Relaxed structures: BaSbAs2

In BaSbAs2, a fraction x of the As atoms was replaced by P. Every composition used one cell of 8 atoms with 4 of these sites, and the atoms and the lattice relaxed.

BaSbAs2 (C2/m), relaxed in vdW-DF3-opt2 (Quantum ESPRESSO):
{"group": "C2/m", "cell": {"a": 10.312, "b": 7.954, "c": 6.247, "beta": 112.58}, "sites": [["As", "8j", 0.1497, 0.222, 0.8121], ["Ba", "4i", 0.1558, 0, 0.3204], ["Sb", "4i", 0.006, 0.5, 0.2325]]}

Ba2Sb2As3P (P1), relaxed in PBEsol (VASP):
8
Lattice="-3.9117 5.074 0.0029 3.8981 5.0636 0.0064 0.0006 -2.3622 -5.678" pbc="T T T"
P -2.148 4.689 -4.627
As 2.149 4.664 -4.607
Sb -0.078 3.226 -4.348
Ba -0.009 6.971 -3.859
Ba 0.016 0.806 -1.835
Sb 0.01 4.574 -1.33
As -2.183 3.095 -1.077
As 2.193 3.077 -0.991

BaSbAsP (C2), relaxed in PBEsol (VASP):
{"group": "C2", "cell": {"a": 10.066, "b": 7.752, "c": 6.123, "beta": 112.7}, "sites": [["As", "4c", 0.1554, 0.2212, 0.8259], ["Ba", "4c", 0.1529, 0.9977, 0.3227], ["P", "4c", 0.1523, 0.7743, 0.8123], ["Sb", "4c", 0.0029, 0.5068, 0.2342]]}

BaSbAsP (C2), relaxed in vdW-DF3-opt2 (Quantum ESPRESSO):
{"group": "C2", "cell": {"a": 10.165, "b": 7.843, "c": 6.19, "beta": 112.67}, "sites": [["As", "4c", 0.1548, 0.2224, 0.8248], ["Ba", "4c", 0.1528, 0.9974, 0.3236], ["P", "4c", 0.1522, 0.773, 0.8122], ["Sb", "4c", 0.0025, 0.5071, 0.2322]]}

Ba2Sb2AsP3 (P1), relaxed in PBEsol (VASP):
8
Lattice="-3.8412 4.9922 0.0089 3.8559 5.0037 0.0246 -0.0148 -2.3428 -5.628" pbc="T T T"
As -2.146 4.63 -4.614
P 2.132 4.642 -4.624
Sb 0.066 3.182 -4.291
Ba 0.01 6.897 -3.765
Ba -0.023 0.754 -1.8
Sb -0.017 4.452 -1.293
P 2.085 3.038 -1.049
P -2.107 3.018 -0.943

BaSbP2 (C2/m), relaxed in PBEsol (VASP):
{"group": "C2/m", "cell": {"a": 9.929, "b": 7.635, "c": 6.068, "beta": 112.94}, "sites": [["Ba", "4i", 0.1499, 0, 0.3241], ["P", "8j", 0.158, 0.2258, 0.8267], ["Sb", "4i", 0.0007, 0.5, 0.7668]]}

BaSbP2 (C2/m), relaxed in vdW-DF3-opt2 (Quantum ESPRESSO):
{"group": "C2/m", "cell": {"a": 10.02, "b": 7.721, "c": 6.129, "beta": 112.94}, "sites": [["Ba", "4i", 0.1497, 0, 0.3256], ["P", "8j", 0.1578, 0.227, 0.826], ["Sb", "4i", 0.0011, 0.5, 0.7685]]}
